Relaxed structures from a DFT study of these cases:
- cleavage on the (110) plane of FeAl (Pm-3m)
- the (110) surface of FeAl (Pm-3m); cut between atomic planes 2.01 Å apart, with Fe and Al outermost on both sides

They can include metastable forms, forms that only their symmetry keeps from distorting, and reference structures, such as a clean host or a free molecule. Many lattices were held, and may come from another functional. Learned potentials proposed many of the starting structures, and made any amorphous part.

A slab (8 Al and 8 Fe atoms), relaxed in r2SCAN with the first 4 atoms held:
16
Lattice="2.8399 0 0 0 4.0162 0 0 0 26.6" pbc="T T F"
Fe 0 0 12.274
Al 1.42 2.008 12.274
Al 1.42 0 14.282
Fe 0 2.008 14.282
Al 1.42 0 6.257
Fe 0 2.008 6.269
Fe 0 0 8.266
Al 1.42 2.008 8.268
Al 1.42 0 10.265
Fe 0 2.008 10.267
Fe 0 0 16.29
Al 1.42 2.008 16.291
Al 1.42 0 18.289
Fe 0 2.008 18.291
Fe 0 0 20.288
Al 1.42 2.008 20.3

A slab (8 Al and 8 Fe atoms), relaxed in r2SCAN with the first 4 atoms held:
16
Lattice="2.8399 0 0 0 4.0162 0 0 0 26.6" pbc="T T F"
Fe 0 0 12.275
Al 1.42 2.009 12.275
Al 1.42 0 14.283
Fe 0 2.009 14.283
Al 0 2.015 5.908
Fe 1.42 0.006 6.379
Fe 0 0.004 8.188
Al 1.42 2.012 8.306
Al 1.42 0.003 10.28
Fe 0 2.011 10.261
Al 1.42 2.006 16.278
Fe 0 4.014 16.297
Al 1.42 4.013 18.253
Fe 0 2.005 18.37
Fe 1.42 2.003 20.18
Al 0 4.011 20.65
